Relaxed structures from a DFT study of an adlayer of CH3C on Ir(111)

They can include metastable forms and reference structures, such as a clean host or a free molecule. Learned potentials proposed many of the starting structures, and made any amorphous part.

A slab (C8H12Ir96), relaxed in rev-vdW-DF2 with the first 64 atoms held:
116
Lattice="10.9144 0 0 -5.4572 9.4522 0 0 0 27.5" pbc="T T F"
Ir 1.364 0.788 6
Ir 4.093 0.788 6
Ir 6.822 0.788 6
Ir 9.55 0.788 6
Ir 0 3.151 6
Ir 2.729 3.151 6
Ir 5.457 3.151 6
Ir 8.186 3.151 6
Ir -1.364 5.514 6
Ir 1.364 5.514 6
Ir 4.093 5.514 6
Ir 6.822 5.514 6
Ir -2.729 7.877 6
Ir 0 7.877 6
Ir 2.729 7.877 6
Ir 5.457 7.877 6
Ir 0 0 8.228
Ir 2.729 0 8.228
Ir 5.457 0 8.228
Ir 8.186 0 8.228
Ir -1.364 2.363 8.228
Ir 1.364 2.363 8.228
Ir 4.093 2.363 8.228
Ir 6.822 2.363 8.228
Ir -2.729 4.726 8.228
Ir 0 4.726 8.228
Ir 2.729 4.726 8.228
Ir 5.457 4.726 8.228
Ir -4.093 7.089 8.228
Ir -1.364 7.089 8.228
Ir 1.364 7.089 8.228
Ir 4.093 7.089 8.228
Ir 0 1.575 10.456
Ir 2.729 1.575 10.456
Ir 5.457 1.575 10.456
Ir 8.186 1.575 10.456
Ir -1.364 3.938 10.456
Ir 1.364 3.938 10.456
Ir 4.093 3.938 10.456
Ir 6.822 3.938 10.456
Ir -2.729 6.301 10.456
Ir 0 6.301 10.456
Ir 2.729 6.301 10.456
Ir 5.457 6.301 10.456
Ir -4.093 8.665 10.456
Ir -1.364 8.665 10.456
Ir 1.364 8.665 10.456
Ir 4.093 8.665 10.456
Ir 1.364 0.788 12.684
Ir 4.093 0.788 12.684
Ir 6.822 0.788 12.684
Ir 9.55 0.788 12.684
Ir 0 3.151 12.684
Ir 2.729 3.151 12.684
Ir 5.457 3.151 12.684
Ir 8.186 3.151 12.684
Ir -1.364 5.514 12.684
Ir 1.364 5.514 12.684
Ir 4.093 5.514 12.684
Ir 6.822 5.514 12.684
Ir -2.729 7.877 12.684
Ir 0 7.877 12.684
Ir 2.729 7.877 12.684
Ir 5.457 7.877 12.684
Ir 0.002 0.006 14.887
Ir 2.729 0 14.879
Ir -1.364 2.363 14.879
Ir 1.36 2.358 14.887
Ir 4.112 2.352 14.922
Ir 6.823 2.369 14.887
Ir 0.019 4.715 14.922
Ir 2.73 4.732 14.887
Ir 5.458 4.726 14.879
Ir 8.181 4.722 14.887
Ir -4.074 7.078 14.922
Ir -1.363 7.095 14.887
Ir 1.365 7.089 14.879
Ir 4.089 7.084 14.887
Ir -0.004 9.448 14.887
Ir 2.747 9.441 14.922
Ir 5.511 1.544 17.073
Ir 1.418 3.907 17.073
Ir -2.675 6.27 17.073
Ir 4.146 8.633 17.073
Ir 0.009 1.57 17.151
Ir 2.725 1.61 17.175
Ir 8.153 1.561 17.175
Ir 4.06 3.924 17.175
Ir 6.831 3.933 17.151
Ir -1.368 3.974 17.174
Ir -0.033 6.287 17.174
Ir 2.738 6.296 17.151
Ir 5.453 6.336 17.175
Ir -4.125 8.65 17.175
Ir -1.355 8.659 17.151
Ir 1.36 8.7 17.174
C -1.358 2.359 18.407
C 5.465 4.721 18.407
C 1.371 7.085 18.407
C -2.722 9.447 18.407
C -1.341 2.351 19.899
C 5.481 4.711 19.899
C 1.387 7.077 19.899
C -2.705 9.439 19.899
H 1.861 0.498 20.297
H 3.65 0.504 20.275
H 9.578 1.314 20.276
H -0.442 2.867 20.275
H 8.682 2.864 20.297
H 5.492 3.674 20.274
H 4.587 5.218 20.298
H 6.376 5.233 20.276
H 1.388 6.04 20.276
H 0.499 7.593 20.297
H 2.288 7.589 20.275
H -2.698 8.402 20.275

A slab (C8H12Ir96), relaxed in rev-vdW-DF2 with the first 64 atoms held:
116
Lattice="10.9144 0 0 -5.4572 9.4522 0 0 0 27.5" pbc="T T F"
Ir 1.364 0.788 6
Ir 4.093 0.788 6
Ir 6.822 0.788 6
Ir 9.55 0.788 6
Ir 0 3.151 6
Ir 2.729 3.151 6
Ir 5.457 3.151 6
Ir 8.186 3.151 6
Ir -1.364 5.514 6
Ir 1.364 5.514 6
Ir 4.093 5.514 6
Ir 6.822 5.514 6
Ir -2.729 7.877 6
Ir 0 7.877 6
Ir 2.729 7.877 6
Ir 5.457 7.877 6
Ir 0 0 8.228
Ir 2.729 0 8.228
Ir 5.457 0 8.228
Ir 8.186 0 8.228
Ir -1.364 2.363 8.228
Ir 1.364 2.363 8.228
Ir 4.093 2.363 8.228
Ir 6.822 2.363 8.228
Ir -2.729 4.726 8.228
Ir 0 4.726 8.228
Ir 2.729 4.726 8.228
Ir 5.457 4.726 8.228
Ir -4.093 7.089 8.228
Ir -1.364 7.089 8.228
Ir 1.364 7.089 8.228
Ir 4.093 7.089 8.228
Ir 0 1.575 10.456
Ir 2.729 1.575 10.456
Ir 5.457 1.575 10.456
Ir 8.186 1.575 10.456
Ir -1.364 3.938 10.456
Ir 1.364 3.938 10.456
Ir 4.093 3.938 10.456
Ir 6.822 3.938 10.456
Ir -2.729 6.301 10.456
Ir 0 6.301 10.456
Ir 2.729 6.301 10.456
Ir 5.457 6.301 10.456
Ir -4.093 8.665 10.456
Ir -1.364 8.665 10.456
Ir 1.364 8.665 10.456
Ir 4.093 8.665 10.456
Ir 1.364 0.788 12.684
Ir 4.093 0.788 12.684
Ir 6.822 0.788 12.684
Ir 9.55 0.788 12.684
Ir 0 3.151 12.684
Ir 2.729 3.151 12.684
Ir 5.457 3.151 12.684
Ir 8.186 3.151 12.684
Ir -1.364 5.514 12.684
Ir 1.364 5.514 12.684
Ir 4.093 5.514 12.684
Ir 6.822 5.514 12.684
Ir -2.729 7.877 12.684
Ir 0 7.877 12.684
Ir 2.729 7.877 12.684
Ir 5.457 7.877 12.684
Ir 2.733 0.002 14.871
Ir 1.362 2.363 14.89
Ir 4.107 2.367 14.918
Ir 6.826 2.369 14.901
Ir 9.547 2.358 14.881
Ir 0.018 4.712 14.915
Ir 2.733 4.738 14.886
Ir 5.461 4.723 14.874
Ir 8.177 4.721 14.887
Ir -1.36 7.092 14.886
Ir 1.371 7.09 14.883
Ir 4.092 7.088 14.914
Ir 6.819 7.083 14.92
Ir 0.005 9.445 14.892
Ir 2.742 9.447 14.897
Ir 5.45 9.447 14.902
Ir 5.473 1.519 17.08
Ir 2.72 1.553 17.081
Ir 1.422 3.9 17.067
Ir 6.822 3.937 17.145
Ir -2.647 6.285 17.08
Ir -1.41 8.677 17.068
Ir 0.042 1.581 17.172
Ir 8.155 1.55 17.163
Ir 4.071 3.926 17.17
Ir -1.372 3.973 17.165
Ir -0.037 6.282 17.168
Ir 2.704 6.276 17.154
Ir 4.132 8.636 17.18
Ir -4.066 8.651 17.19
Ir 1.37 8.701 17.163
Ir 5.464 6.302 17.261
C -1.357 2.361 18.396
C 1.35 7.09 18.403
C 5.466 4.636 18.458
C 5.486 7.929 18.505
C 9.539 2.379 19.889
C 5.473 4.51 19.943
C 1.352 7.09 19.896
C 5.525 8.022 19.991
H 5.45 3.447 20.233
H 9.471 1.353 20.285
H -0.459 2.85 20.28
H 8.667 2.947 20.254
H 1.392 6.056 20.278
H 0.44 7.575 20.282
H 2.226 7.644 20.276
H 5.564 9.077 20.308
H 4.591 5.009 20.379
H 6.383 4.971 20.366
H 6.422 7.516 20.385
H 4.634 7.552 20.439

A slab (C10H15Ir96), relaxed in rev-vdW-DF2 with the first 64 atoms held:
121
Lattice="10.9144 0 0 -5.4572 9.4522 0 0 0 27.5" pbc="T T F"
Ir 1.364 0.788 6
Ir 4.093 0.788 6
Ir 6.822 0.788 6
Ir 9.55 0.788 6
Ir 0 3.151 6
Ir 2.729 3.151 6
Ir 5.457 3.151 6
Ir 8.186 3.151 6
Ir -1.364 5.514 6
Ir 1.364 5.514 6
Ir 4.093 5.514 6
Ir 6.822 5.514 6
Ir -2.729 7.877 6
Ir 0 7.877 6
Ir 2.729 7.877 6
Ir 5.457 7.877 6
Ir 0 0 8.228
Ir 2.729 0 8.228
Ir 5.457 0 8.228
Ir 8.186 0 8.228
Ir -1.364 2.363 8.228
Ir 1.364 2.363 8.228
Ir 4.093 2.363 8.228
Ir 6.822 2.363 8.228
Ir -2.729 4.726 8.228
Ir 0 4.726 8.228
Ir 2.729 4.726 8.228
Ir 5.457 4.726 8.228
Ir -4.093 7.089 8.228
Ir -1.364 7.089 8.228
Ir 1.364 7.089 8.228
Ir 4.093 7.089 8.228
Ir 0 1.575 10.456
Ir 2.729 1.575 10.456
Ir 5.457 1.575 10.456
Ir 8.186 1.575 10.456
Ir -1.364 3.938 10.456
Ir 1.364 3.938 10.456
Ir 4.093 3.938 10.456
Ir 6.822 3.938 10.456
Ir -2.729 6.301 10.456
Ir 0 6.301 10.456
Ir 2.729 6.301 10.456
Ir 5.457 6.301 10.456
Ir -4.093 8.665 10.456
Ir -1.364 8.665 10.456
Ir 1.364 8.665 10.456
Ir 4.093 8.665 10.456
Ir 1.364 0.788 12.684
Ir 4.093 0.788 12.684
Ir 6.822 0.788 12.684
Ir 9.55 0.788 12.684
Ir 0 3.151 12.684
Ir 2.729 3.151 12.684
Ir 5.457 3.151 12.684
Ir 8.186 3.151 12.684
Ir -1.364 5.514 12.684
Ir 1.364 5.514 12.684
Ir 4.093 5.514 12.684
Ir 6.822 5.514 12.684
Ir -2.729 7.877 12.684
Ir 0 7.877 12.684
Ir 2.729 7.877 12.684
Ir 5.457 7.877 12.684
Ir 0.008 0.003 14.915
Ir 1.365 2.354 14.915
Ir 4.096 2.363 14.894
Ir 6.824 2.365 14.899
Ir 9.546 2.366 14.891
Ir 0.019 4.714 14.895
Ir 2.721 4.717 14.886
Ir 5.47 4.718 14.904
Ir 8.186 4.723 14.899
Ir -4.092 7.086 14.894
Ir -1.365 7.099 14.885
Ir 1.363 7.09 14.891
Ir 4.097 7.101 14.887
Ir -0.009 9.447 14.885
Ir 2.748 9.442 14.895
Ir -2.725 9.45 14.921
Ir 6.836 3.93 17.055
Ir 1.376 3.967 17.058
Ir -1.317 8.637 17.06
Ir 4.073 8.64 17.058
Ir 5.491 1.55 17.173
Ir 8.172 1.551 17.168
Ir -1.35 3.961 17.169
Ir 4.101 3.961 17.165
Ir -2.689 6.284 17.172
Ir -0.029 6.272 17.168
Ir 2.786 6.268 17.172
Ir 5.442 6.284 17.165
Ir 1.375 8.704 17.168
Ir 0.02 1.563 17.272
Ir 2.729 1.559 17.268
Ir -4.079 8.672 17.268
C 1.381 7.079 18.393
C 4.18 2.403 18.456
C 9.481 2.401 18.46
C 6.832 6.993 18.456
C 1.375 0.781 18.585
C 4.314 2.486 19.939
C 9.343 2.476 19.944
C 6.833 6.835 19.939
C 1.383 7.078 19.887
C 1.372 0.782 20.07
H 5.242 3.019 20.203
H 8.419 3.015 20.208
H 6.831 5.764 20.202
H 1.393 6.043 20.268
H 0.483 7.587 20.271
H 2.275 7.603 20.268
H 4.357 1.477 20.385
H 9.291 1.466 20.382
H -0.718 3.014 20.389
H 3.464 3.034 20.379
H -3.182 7.296 20.381
H 5.938 7.301 20.384
H 0.48 0.265 20.459
H 2.265 0.269 20.463
H 1.368 1.812 20.46

A slab (C10H15Ir96), relaxed in rev-vdW-DF2 with the first 64 atoms held:
121
Lattice="10.9144 0 0 -5.4572 9.4522 0 0 0 27.5" pbc="T T F"
Ir 1.364 0.788 6
Ir 4.093 0.788 6
Ir 6.822 0.788 6
Ir 9.55 0.788 6
Ir 0 3.151 6
Ir 2.729 3.151 6
Ir 5.457 3.151 6
Ir 8.186 3.151 6
Ir -1.364 5.514 6
Ir 1.364 5.514 6
Ir 4.093 5.514 6
Ir 6.822 5.514 6
Ir -2.729 7.877 6
Ir 0 7.877 6
Ir 2.729 7.877 6
Ir 5.457 7.877 6
Ir 0 0 8.228
Ir 2.729 0 8.228
Ir 5.457 0 8.228
Ir 8.186 0 8.228
Ir -1.364 2.363 8.228
Ir 1.364 2.363 8.228
Ir 4.093 2.363 8.228
Ir 6.822 2.363 8.228
Ir -2.729 4.726 8.228
Ir 0 4.726 8.228
Ir 2.729 4.726 8.228
Ir 5.457 4.726 8.228
Ir -4.093 7.089 8.228
Ir -1.364 7.089 8.228
Ir 1.364 7.089 8.228
Ir 4.093 7.089 8.228
Ir 0 1.575 10.456
Ir 2.729 1.575 10.456
Ir 5.457 1.575 10.456
Ir 8.186 1.575 10.456
Ir -1.364 3.938 10.456
Ir 1.364 3.938 10.456
Ir 4.093 3.938 10.456
Ir 6.822 3.938 10.456
Ir -2.729 6.301 10.456
Ir 0 6.301 10.456
Ir 2.729 6.301 10.456
Ir 5.457 6.301 10.456
Ir -4.093 8.665 10.456
Ir -1.364 8.665 10.456
Ir 1.364 8.665 10.456
Ir 4.093 8.665 10.456
Ir 1.364 0.788 12.684
Ir 4.093 0.788 12.684
Ir 6.822 0.788 12.684
Ir 9.55 0.788 12.684
Ir 0 3.151 12.684
Ir 2.729 3.151 12.684
Ir 5.457 3.151 12.684
Ir 8.186 3.151 12.684
Ir -1.364 5.514 12.684
Ir 1.364 5.514 12.684
Ir 4.093 5.514 12.684
Ir 6.822 5.514 12.684
Ir -2.729 7.877 12.684
Ir 0 7.877 12.684
Ir 2.729 7.877 12.684
Ir 5.457 7.877 12.684
Ir 5.457 0.002 14.871
Ir 8.179 0.004 14.907
Ir 10.91 0.002 14.872
Ir -1.352 2.37 14.891
Ir 1.378 2.369 14.901
Ir 4.096 2.354 14.911
Ir 6.823 2.358 14.897
Ir -2.728 4.731 14.892
Ir -0.007 4.731 14.88
Ir 2.731 4.722 14.92
Ir 5.469 4.722 14.883
Ir -4.083 7.079 14.914
Ir -1.358 7.084 14.924
Ir 1.361 7.079 14.88
Ir 4.09 7.074 14.882
Ir -2.72 9.443 14.902
Ir -0.016 1.504 17.069
Ir 5.506 1.533 17.147
Ir 8.235 1.604 17.075
Ir 2.738 6.374 17.067
Ir 4.133 8.644 17.079
Ir 2.704 1.626 17.159
Ir -1.383 3.92 17.166
Ir 6.858 3.911 17.155
Ir -2.719 6.339 17.179
Ir 0.049 6.26 17.153
Ir 5.43 6.299 17.171
Ir 1.408 8.625 17.162
Ir -4.082 8.687 17.177
Ir 1.382 3.924 17.276
Ir 4.096 3.913 17.254
Ir -1.36 8.658 17.255
C 5.538 4.74 18.45
C 5.554 0.001 18.455
C 2.735 3.092 18.548
C -0.064 4.737 18.47
C -2.783 7.878 18.499
C 5.686 0.031 19.939
C 5.657 4.76 19.936
C 2.73 2.964 20.03
C -0.183 4.795 19.954
C -2.895 7.901 19.984
H 6.601 0.573 20.228
H 6.605 5.233 20.235
H -1.118 5.304 20.238
H 5.651 3.733 20.338
H -3.84 7.436 20.306
H 0.291 8.458 20.342
H 4.819 0.531 20.401
H 1.848 2.393 20.362
H 3.634 2.436 20.375
H -0.206 3.779 20.384
H 0.666 5.346 20.393
H 4.824 5.324 20.389
H -2.889 8.941 20.352
H 2.708 3.954 20.515
H -2.056 7.363 20.456

A slab (C10H15Ir96), relaxed in rev-vdW-DF2 with the first 64 atoms held:
121
Lattice="10.9144 0 0 -5.4572 9.4522 0 0 0 27.5" pbc="T T F"
Ir 1.364 0.788 6
Ir 4.093 0.788 6
Ir 6.822 0.788 6
Ir 9.55 0.788 6
Ir 0 3.151 6
Ir 2.729 3.151 6
Ir 5.457 3.151 6
Ir 8.186 3.151 6
Ir -1.364 5.514 6
Ir 1.364 5.514 6
Ir 4.093 5.514 6
Ir 6.822 5.514 6
Ir -2.729 7.877 6
Ir 0 7.877 6
Ir 2.729 7.877 6
Ir 5.457 7.877 6
Ir 0 0 8.228
Ir 2.729 0 8.228
Ir 5.457 0 8.228
Ir 8.186 0 8.228
Ir -1.364 2.363 8.228
Ir 1.364 2.363 8.228
Ir 4.093 2.363 8.228
Ir 6.822 2.363 8.228
Ir -2.729 4.726 8.228
Ir 0 4.726 8.228
Ir 2.729 4.726 8.228
Ir 5.457 4.726 8.228
Ir -4.093 7.089 8.228
Ir -1.364 7.089 8.228
Ir 1.364 7.089 8.228
Ir 4.093 7.089 8.228
Ir 0 1.575 10.456
Ir 2.729 1.575 10.456
Ir 5.457 1.575 10.456
Ir 8.186 1.575 10.456
Ir -1.364 3.938 10.456
Ir 1.364 3.938 10.456
Ir 4.093 3.938 10.456
Ir 6.822 3.938 10.456
Ir -2.729 6.301 10.456
Ir 0 6.301 10.456
Ir 2.729 6.301 10.456
Ir 5.457 6.301 10.456
Ir -4.093 8.665 10.456
Ir -1.364 8.665 10.456
Ir 1.364 8.665 10.456
Ir 4.093 8.665 10.456
Ir 1.364 0.788 12.684
Ir 4.093 0.788 12.684
Ir 6.822 0.788 12.684
Ir 9.55 0.788 12.684
Ir 0 3.151 12.684
Ir 2.729 3.151 12.684
Ir 5.457 3.151 12.684
Ir 8.186 3.151 12.684
Ir -1.364 5.514 12.684
Ir 1.364 5.514 12.684
Ir 4.093 5.514 12.684
Ir 6.822 5.514 12.684
Ir -2.729 7.877 12.684
Ir 0 7.877 12.684
Ir 2.729 7.877 12.684
Ir 5.457 7.877 12.684
Ir 2.726 0.007 14.879
Ir 5.463 0.002 14.878
Ir 8.187 0.002 14.91
Ir 1.366 2.364 14.876
Ir 4.09 2.357 14.894
Ir 6.835 2.355 14.9
Ir 9.549 2.361 14.91
Ir -0.006 4.719 14.882
Ir 2.745 4.716 14.924
Ir 5.461 4.732 14.893
Ir 8.187 4.721 14.878
Ir -1.345 7.078 14.918
Ir 1.367 7.097 14.882
Ir 4.093 7.087 14.876
Ir 6.814 7.088 14.879
Ir -5.451 9.448 14.93
Ir 2.726 1.57 17.145
Ir 4.149 3.906 17.073
Ir 0.065 6.264 17.07
Ir 5.461 6.306 17.145
Ir -4.013 8.618 17.072
Ir 8.233 1.548 17.176
Ir 5.463 1.61 17.165
Ir 6.794 3.916 17.165
Ir -1.359 3.972 17.154
Ir 1.36 3.961 17.168
Ir -2.737 6.34 17.169
Ir 2.706 6.294 17.168
Ir 1.338 8.642 17.153
Ir -1.401 8.652 17.169
Ir 0 1.566 17.267
Ir 4.101 8.669 17.267
C 5.446 0.001 18.408
C 8.179 4.736 18.408
C 9.518 0.807 18.549
C 1.447 2.403 18.458
C 4.099 6.997 18.457
C 1.585 2.461 19.941
C -2.744 4.754 19.901
C 4.117 6.849 19.941
C -0.031 9.45 19.901
C 9.447 0.848 20.034
H 2.521 2.976 20.212
H 4.138 5.78 20.211
H 4.494 0.453 20.274
H 6.276 0.579 20.297
H 8.086 3.728 20.297
H -1.815 5.209 20.284
H 7.314 5.338 20.273
H 0.033 8.417 20.283
H 8.537 0.341 20.394
H 1.611 1.444 20.368
H 9.428 1.889 20.393
H 0.742 3.012 20.392
H 3.217 7.302 20.39
H 5.01 7.335 20.369
H 10.319 0.345 20.484

A slab (C10H15Ir96), relaxed in rev-vdW-DF2 with the first 64 atoms held:
121
Lattice="10.9144 0 0 -5.4572 9.4522 0 0 0 27.5" pbc="T T F"
Ir 1.364 0.788 6
Ir 4.093 0.788 6
Ir 6.822 0.788 6
Ir 9.55 0.788 6
Ir 0 3.151 6
Ir 2.729 3.151 6
Ir 5.457 3.151 6
Ir 8.186 3.151 6
Ir -1.364 5.514 6
Ir 1.364 5.514 6
Ir 4.093 5.514 6
Ir 6.822 5.514 6
Ir -2.729 7.877 6
Ir 0 7.877 6
Ir 2.729 7.877 6
Ir 5.457 7.877 6
Ir 0 0 8.228
Ir 2.729 0 8.228
Ir 5.457 0 8.228
Ir 8.186 0 8.228
Ir -1.364 2.363 8.228
Ir 1.364 2.363 8.228
Ir 4.093 2.363 8.228
Ir 6.822 2.363 8.228
Ir -2.729 4.726 8.228
Ir 0 4.726 8.228
Ir 2.729 4.726 8.228
Ir 5.457 4.726 8.228
Ir -4.093 7.089 8.228
Ir -1.364 7.089 8.228
Ir 1.364 7.089 8.228
Ir 4.093 7.089 8.228
Ir 0 1.575 10.456
Ir 2.729 1.575 10.456
Ir 5.457 1.575 10.456
Ir 8.186 1.575 10.456
Ir -1.364 3.938 10.456
Ir 1.364 3.938 10.456
Ir 4.093 3.938 10.456
Ir 6.822 3.938 10.456
Ir -2.729 6.301 10.456
Ir 0 6.301 10.456
Ir 2.729 6.301 10.456
Ir 5.457 6.301 10.456
Ir -4.093 8.665 10.456
Ir -1.364 8.665 10.456
Ir 1.364 8.665 10.456
Ir 4.093 8.665 10.456
Ir 1.364 0.788 12.684
Ir 4.093 0.788 12.684
Ir 6.822 0.788 12.684
Ir 9.55 0.788 12.684
Ir 0 3.151 12.684
Ir 2.729 3.151 12.684
Ir 5.457 3.151 12.684
Ir 8.186 3.151 12.684
Ir -1.364 5.514 12.684
Ir 1.364 5.514 12.684
Ir 4.093 5.514 12.684
Ir 6.822 5.514 12.684
Ir -2.729 7.877 12.684
Ir 0 7.877 12.684
Ir 2.729 7.877 12.684
Ir 5.457 7.877 12.684
Ir 5.456 0.006 14.902
Ir 9.553 2.347 14.896
Ir 1.374 2.357 14.867
Ir 4.098 2.367 14.882
Ir 6.825 2.362 14.904
Ir -2.727 4.725 14.877
Ir -0.002 4.732 14.903
Ir 2.73 4.717 14.906
Ir 5.475 4.721 14.887
Ir -1.366 7.086 14.87
Ir 1.381 7.086 14.915
Ir 4.106 7.093 14.889
Ir 6.817 7.08 14.912
Ir -5.454 9.445 14.916
Ir -2.704 9.448 14.892
Ir 2.724 9.451 14.873
Ir 0.049 1.642 17.074
Ir 5.464 1.567 17.14
Ir 8.197 1.558 17.141
Ir 6.818 3.94 17.137
Ir -1.37 8.596 17.071
Ir 2.683 1.544 17.154
Ir -1.358 3.885 17.169
Ir 1.327 3.941 17.192
Ir 4.128 3.964 17.169
Ir 2.719 6.242 17.173
Ir -2.688 6.312 17.17
Ir 0.029 6.337 17.194
Ir 5.406 6.317 17.169
Ir -4.082 8.667 17.189
Ir 1.335 8.685 17.176
Ir 4.102 8.654 17.266
C 4.087 2.344 18.388
C 8.192 4.712 18.406
C 8.13 0.033 18.464
C 1.353 5.505 18.476
C 5.511 7.853 18.498
C 8.039 0.128 19.949
C 4.1 2.316 19.881
C 8.179 4.676 19.899
C 1.372 5.511 19.967
C 5.607 7.811 19.984
H 7.108 0.641 20.24
H 4.129 1.274 20.242
H 3.193 2.796 20.285
H 4.985 2.851 20.266
H 8.264 3.635 20.256
H 2.317 5.084 20.342
H 7.237 5.1 20.286
H -1.895 5.261 20.309
H 6.549 7.33 20.292
H 8.895 0.696 20.352
H 0.538 4.91 20.367
H 1.274 6.54 20.351
H 4.764 7.244 20.415
H 2.585 8.577 20.407
H 5.597 8.832 20.402

A slab (C12H18Ir96), relaxed in rev-vdW-DF2 with the first 64 atoms held:
126
Lattice="10.9144 0 0 -5.4572 9.4522 0 0 0 27.5" pbc="T T F"
Ir 1.364 0.788 6
Ir 4.093 0.788 6
Ir 6.822 0.788 6
Ir 9.55 0.788 6
Ir 0 3.151 6
Ir 2.729 3.151 6
Ir 5.457 3.151 6
Ir 8.186 3.151 6
Ir -1.364 5.514 6
Ir 1.364 5.514 6
Ir 4.093 5.514 6
Ir 6.822 5.514 6
Ir -2.729 7.877 6
Ir 0 7.877 6
Ir 2.729 7.877 6
Ir 5.457 7.877 6
Ir 0 0 8.228
Ir 2.729 0 8.228
Ir 5.457 0 8.228
Ir 8.186 0 8.228
Ir -1.364 2.363 8.228
Ir 1.364 2.363 8.228
Ir 4.093 2.363 8.228
Ir 6.822 2.363 8.228
Ir -2.729 4.726 8.228
Ir 0 4.726 8.228
Ir 2.729 4.726 8.228
Ir 5.457 4.726 8.228
Ir -4.093 7.089 8.228
Ir -1.364 7.089 8.228
Ir 1.364 7.089 8.228
Ir 4.093 7.089 8.228
Ir 0 1.575 10.456
Ir 2.729 1.575 10.456
Ir 5.457 1.575 10.456
Ir 8.186 1.575 10.456
Ir -1.364 3.938 10.456
Ir 1.364 3.938 10.456
Ir 4.093 3.938 10.456
Ir 6.822 3.938 10.456
Ir -2.729 6.301 10.456
Ir 0 6.301 10.456
Ir 2.729 6.301 10.456
Ir 5.457 6.301 10.456
Ir -4.093 8.665 10.456
Ir -1.364 8.665 10.456
Ir 1.364 8.665 10.456
Ir 4.093 8.665 10.456
Ir 1.364 0.788 12.684
Ir 4.093 0.788 12.684
Ir 6.822 0.788 12.684
Ir 9.55 0.788 12.684
Ir 0 3.151 12.684
Ir 2.729 3.151 12.684
Ir 5.457 3.151 12.684
Ir 8.186 3.151 12.684
Ir -1.364 5.514 12.684
Ir 1.364 5.514 12.684
Ir 4.093 5.514 12.684
Ir 6.822 5.514 12.684
Ir -2.729 7.877 12.684
Ir 0 7.877 12.684
Ir 2.729 7.877 12.684
Ir 5.457 7.877 12.684
Ir 0.002 -0.001 14.919
Ir 2.725 0 14.902
Ir 5.464 0.002 14.877
Ir 8.188 -0.001 14.918
Ir -1.362 2.361 14.919
Ir 1.368 2.361 14.874
Ir 4.089 2.354 14.888
Ir 6.835 2.355 14.902
Ir -0.01 4.723 14.875
Ir 2.745 4.717 14.921
Ir 5.463 4.734 14.889
Ir 8.188 4.72 14.877
Ir -4.095 7.093 14.902
Ir -1.358 7.085 14.928
Ir 1.362 7.1 14.875
Ir 4.097 7.088 14.874
Ir 2.727 1.609 17.144
Ir 4.159 3.901 17.069
Ir 0.089 6.25 17.072
Ir 5.427 6.287 17.145
Ir 8.237 1.546 17.181
Ir 5.465 1.603 17.159
Ir 6.802 3.918 17.159
Ir -1.366 3.985 17.152
Ir 1.354 3.967 17.162
Ir 2.699 6.296 17.162
Ir -4.018 8.621 17.153
Ir 1.323 8.644 17.152
Ir 0.005 1.563 17.254
Ir -2.729 6.308 17.268
Ir -1.37 8.662 17.268
Ir 4.106 8.666 17.253
C 5.518 0.053 18.462
C 9.533 0.797 18.543
C 1.436 2.418 18.456
C 8.171 4.647 18.462
C 4.08 7 18.456
C -2.757 7.893 18.552
C 5.607 0.139 19.948
C 1.559 2.517 19.939
C 8.141 4.524 19.947
C 4.052 6.845 19.939
C 9.504 0.813 20.03
C -2.848 7.945 20.035
H 6.487 0.734 20.24
H 2.505 3.019 20.203
H 8.063 3.464 20.237
H 4.092 5.775 20.204
H 8.609 0.295 20.411
H 10.392 0.303 20.441
H 4.713 0.635 20.361
H 1.552 1.518 20.406
H 9.5 1.846 20.413
H 0.726 3.104 20.362
H -1.859 4.949 20.396
H 7.265 5.051 20.362
H 3.125 7.27 20.358
H -3.765 7.441 20.384
H 4.911 7.355 20.407
H 0.237 8.586 20.396
H -2.873 8.989 20.386
H -1.983 7.446 20.504
